Relaxed surfaces of ThSrGd2As4 (P2/c)

Miller indices refer to the conventional cell with roughly a = 7.4 Å, b = 8.5 Å, c = 7.4 Å, beta = 109.7°. A slab's termination, or an adsorbate's site, needn't be the most stable one. Unless it was free, the lattice is the bulk crystal's, which may come from another functional.

A (10-1) slab (32 As, 16 Gd, 8 Sr and 8 Th atoms), relaxed in r2SCAN:
64
Lattice="8.5155 0 0 0 17.0428 0 0 0 24.8928" pbc="T T F"
As 5.421 7.386 7.728
As 5.421 15.907 7.728
Sr 3.204 1.063 7.817
Sr 3.204 9.584 7.817
As 0.99 3.256 7.899
As 0.99 11.777 7.899
Th 7.431 1.071 7.972
As 5.392 3.252 7.989
As 0.999 7.39 7.97
Th 7.431 9.592 7.972
As 5.392 11.773 7.989
As 0.999 15.911 7.97
Gd 3.221 5.304 8.074
Gd 7.439 5.316 8.098
Gd 3.221 13.826 8.074
Gd 7.439 13.837 8.098
As 7.511 1.124 10.826
As 7.511 9.646 10.826
Gd 1.072 3.199 10.896
Gd 5.312 3.206 10.938
As 3.145 5.264 10.933
Th 1.081 7.443 10.925
Sr 5.318 7.457 10.905
Gd 1.072 11.72 10.896
Gd 5.312 11.727 10.938
As 3.145 13.785 10.933
Th 1.081 15.965 10.925
Sr 5.318 15.979 10.905
As 3.13 1.126 11.019
As 7.507 5.268 11.012
As 3.13 9.648 11.019
As 7.507 13.79 11.012
As 5.262 3.253 13.88
As 1.123 7.395 13.873
As 5.262 11.774 13.88
As 1.123 15.916 13.873
Th 3.172 1.078 13.968
Sr 7.451 1.064 13.988
As 1.108 3.257 13.96
Gd 3.181 5.322 13.997
Gd 7.457 5.315 13.955
Th 3.172 9.6 13.968
Sr 7.451 9.585 13.988
As 1.108 11.779 13.96
Gd 3.181 13.844 13.997
Gd 7.457 13.837 13.955
As 5.257 7.397 14.067
As 5.257 15.919 14.067
Gd 1.033 3.217 16.819
Gd 5.329 3.205 16.794
Gd 1.033 11.738 16.819
Gd 5.329 11.727 16.794
As 3.254 1.131 16.923
As 7.377 5.27 16.903
Th 5.338 7.451 16.921
As 3.254 9.653 16.923
As 7.377 13.791 16.903
Th 5.338 15.972 16.921
As 3.263 5.265 16.994
As 3.263 13.787 16.994
Sr 1.049 7.459 17.076
Sr 1.049 15.98 17.076
As 7.347 1.136 17.165
As 7.347 9.657 17.165

A (121) slab (64 As, 32 Gd, 16 Sr and 16 Th atoms), relaxed in r2SCAN:
128
Lattice="12.113 0 0 -0.0124 24.0938 0 0 0 24.8403" pbc="T T F"
As 1.401 4.538 7.727
As 1.394 16.585 7.727
As 10.633 1.504 7.766
Sr 4.536 4.518 7.78
Sr 7.562 7.568 7.824
As 10.627 13.551 7.766
Sr 4.53 16.565 7.78
Sr 7.556 19.615 7.824
As 4.499 1.403 7.913
As 7.7 4.403 7.905
As 10.703 7.536 7.935
As 4.42 7.657 7.941
As 1.474 10.555 7.948
As 4.493 13.45 7.913
As 7.694 16.45 7.905
As 10.696 19.583 7.935
As 4.414 19.704 7.941
As 1.467 22.602 7.948
Gd 1.499 1.472 8.043
Gd 7.592 1.466 8.002
Th 10.62 4.483 7.998
Gd 4.564 10.553 8.044
As 7.605 10.65 7.951
Gd 1.492 13.519 8.043
Gd 7.585 13.513 8.002
Th 10.614 16.529 7.998
Gd 4.558 22.6 8.044
As 7.599 22.697 7.951
Th 1.523 7.568 8.05
Gd 10.576 10.58 8.095
Th 1.517 19.615 8.05
Gd 10.57 22.627 8.095
As 7.484 1.516 10.847
As 7.478 13.563 10.847
As 1.604 1.417 10.929
Th 4.551 1.512 10.866
Sr 10.595 1.504 10.909
Sr 1.53 4.532 10.887
Th 7.553 4.565 10.876
As 10.516 4.616 10.909
Gd 10.578 7.549 10.916
As 1.538 7.619 10.936
Gd 4.563 7.552 10.895
Gd 1.517 10.536 10.922
As 4.567 10.544 10.878
Gd 7.563 10.518 10.882
As 10.567 10.463 10.949
As 1.597 13.464 10.929
Th 4.544 13.559 10.866
Sr 10.589 13.551 10.909
Sr 1.524 16.578 10.887
Th 7.547 16.611 10.876
As 10.51 16.663 10.909
Gd 4.557 19.599 10.895
Gd 10.572 19.596 10.916
As 1.532 19.666 10.936
As 10.56 22.51 10.949
Gd 1.511 22.582 10.922
As 4.561 22.591 10.878
Gd 7.557 22.565 10.882
As 4.632 4.531 10.977
As 7.544 7.547 10.985
As 4.626 16.578 10.977
As 7.538 19.594 10.985
Sr 7.584 1.522 13.932
As 4.462 1.609 13.911
Gd 4.542 4.538 13.918
As 7.606 4.61 13.891
Gd 1.497 7.522 13.946
As 4.522 7.454 13.904
Gd 7.594 7.524 13.924
As 10.628 7.526 13.855
As 1.428 10.543 13.864
As 7.656 10.458 13.931
Sr 7.577 13.569 13.932
As 4.456 13.656 13.911
Gd 4.536 16.585 13.918
As 7.6 16.657 13.891
As 4.515 19.501 13.904
Gd 1.49 19.568 13.946
Gd 7.588 19.571 13.924
As 10.622 19.573 13.855
As 7.65 22.504 13.931
As 1.422 22.59 13.864
Th 1.515 1.514 13.974
As 10.695 1.511 13.994
As 1.493 4.529 13.962
Gd 10.609 4.555 13.958
Sr 4.53 10.542 13.953
Th 10.62 10.509 13.964
Th 1.509 13.561 13.974
As 10.688 13.558 13.994
As 1.486 16.576 13.962
Gd 10.603 16.602 13.958
Sr 4.523 22.589 13.953
Th 10.614 22.556 13.964
Gd 7.596 4.494 16.746
Gd 7.59 16.54 16.746
Gd 4.567 1.555 16.797
Gd 10.587 1.56 16.838
Gd 1.495 4.521 16.796
Th 4.536 7.505 16.79
Th 7.552 10.591 16.843
Gd 4.561 13.602 16.797
Gd 10.581 13.607 16.838
Gd 1.489 16.567 16.796
Th 4.53 19.552 16.79
Th 7.546 22.638 16.843
As 1.566 1.624 16.927
As 10.567 4.423 16.889
As 4.586 4.518 16.892
As 1.64 7.416 16.899
As 7.47 7.537 16.906
As 10.472 10.67 16.935
As 1.56 13.67 16.927
As 10.561 16.47 16.889
As 4.58 16.565 16.892
As 1.633 19.463 16.899
As 7.464 19.584 16.906
As 10.466 22.717 16.935
Sr 10.611 7.505 17.017
Sr 10.604 19.552 17.017
As 7.546 1.522 17.074
As 4.659 10.535 17.113
Sr 1.524 10.555 17.061
As 7.539 13.569 17.074
Sr 1.518 22.602 17.061
As 4.653 22.582 17.113
